Relaxed structures: ScTlS2O8

In ScTlS2O8, every S atom was replaced by Se or Te. Each began in the structure of ScTlS2O8, and the atoms and the lattice relaxed within its symmetry.

ScTlS2O8 (P-3m1), unstable to distortion according to a learned potential, relaxed in PBEsol (VASP):
{"group": "P-3m1", "cell": {"a": 5.258, "c": 7.887}, "sites": [["O", "2d", "1/3", "2/3", 0.091], ["O", "6i", 0.1805, 0.3609, 0.3417], ["S", "2d", "1/3", "2/3", 0.2752], ["Sc", "1b", 0, 0, 0.5], ["Tl", "1a", 0, 0, 0]]}

ScTlS2O8 (P-3m1), unstable to distortion according to a learned potential, relaxed in r2SCAN (VASP):
{"group": "P-3m1", "cell": {"a": 5.26, "c": 7.911}, "sites": [["O", "2d", "1/3", "2/3", 0.0934], ["O", "6i", 0.1815, 0.363, 0.3417], ["S", "2d", "1/3", "2/3", 0.2757], ["Sc", "1b", 0, 0, 0.5], ["Tl", "1a", 0, 0, 0]]}

ScTlS2O8 (P-3m1), unstable to distortion according to a learned potential, relaxed in BLYP (SIESTA):
{"group": "P-3m1", "cell": {"a": 5.336, "c": 8.286}, "sites": [["O", "2d", "1/3", "2/3", 0.1013], ["O", "6i", 0.1788, 0.3577, 0.3454], ["S", "2d", "1/3", "2/3", 0.2814], ["Sc", "1b", 0, 0, 0.5], ["Tl", "1a", 0, 0, 0]]}

ScTlSe2O8 (P-3m1), unstable to distortion according to a learned potential, relaxed in PBEsol (VASP):
{"group": "P-3m1", "cell": {"a": 5.52, "c": 7.798}, "sites": [["O", "2d", "1/3", "2/3", 0.0534], ["O", "6i", 0.1701, 0.3402, 0.3363], ["Sc", "1b", 0, 0, 0.5], ["Se", "2d", "1/3", "2/3", 0.2624], ["Tl", "1a", 0, 0, 0]]}

ScTlSe2O8 (P-3m1), unstable to distortion according to a learned potential, relaxed in BLYP (SIESTA):
{"group": "P-3m1", "cell": {"a": 5.644, "c": 8.148}, "sites": [["O", "2d", "1/3", "2/3", 0.0591], ["O", "6i", 0.1659, 0.3318, 0.3363], ["Sc", "1b", 0, 0, 0.5], ["Se", "2d", "1/3", "2/3", 0.2665], ["Tl", "1a", 0, 0, 0]]}

ScTlTe2O8 (P-3m1), unstable to distortion according to a learned potential, relaxed in PBEsol (VASP):
{"group": "P-3m1", "cell": {"a": 5.794, "c": 7.464}, "sites": [["O", "2d", "1/3", "2/3", 0.9997], ["O", "6i", 0.1624, 0.3248, 0.3285], ["Sc", "1b", 0, 0, 0.5], ["Te", "2d", "1/3", "2/3", 0.2422], ["Tl", "1a", 0, 0, 0]]}

ScTlTe2O8 (P-3m1), unstable to distortion according to a learned potential, relaxed in r2SCAN (VASP):
{"group": "P-3m1", "cell": {"a": 5.794, "c": 7.493}, "sites": [["O", "2d", "1/3", "2/3", 0.0035], ["O", "6i", 0.1641, 0.3281, 0.3295], ["Sc", "1b", 0, 0, 0.5], ["Te", "2d", "1/3", "2/3", 0.2435], ["Tl", "1a", 0, 0, 0]]}

ScTlSe2O8 (P-3m1), held on the lattice of ScTlS2O8, relaxed in HSE06 (VASP):
{"group": "P-3m1", "cell": {"a": 5.251, "c": 8.258}, "sites": [["O", "2d", "1/3", "2/3", 0.0689], ["O", "6i", 0.1671, 0.3342, 0.335], ["Sc", "1b", 0, 0, 0.5], ["Se", "2d", "1/3", "2/3", 0.2638], ["Tl", "1a", 0, 0, 0]]}

ScTlSe2O8 (P-3m1), held on the lattice of ScTlS2O8, relaxed in PBEsol (VASP):
{"group": "P-3m1", "cell": {"a": 5.258, "c": 7.887}, "sites": [["O", "2d", "1/3", "2/3", 0.0436], ["O", "6i", 0.1652, 0.3303, 0.3266], ["Sc", "1b", 0, 0, 0.5], ["Se", "2d", "1/3", "2/3", 0.2502], ["Tl", "1a", 0, 0, 0]]}

ScTlSe2O8 (P-3m1), held on the lattice of ScTlS2O8, relaxed in r2SCAN (VASP):
{"group": "P-3m1", "cell": {"a": 5.26, "c": 7.913}, "sites": [["O", "2d", "1/3", "2/3", 0.0467], ["O", "6i", 0.1666, 0.3331, 0.3272], ["Sc", "1b", 0, 0, 0.5], ["Se", "2d", "1/3", "2/3", 0.2513], ["Tl", "1a", 0, 0, 0]]}
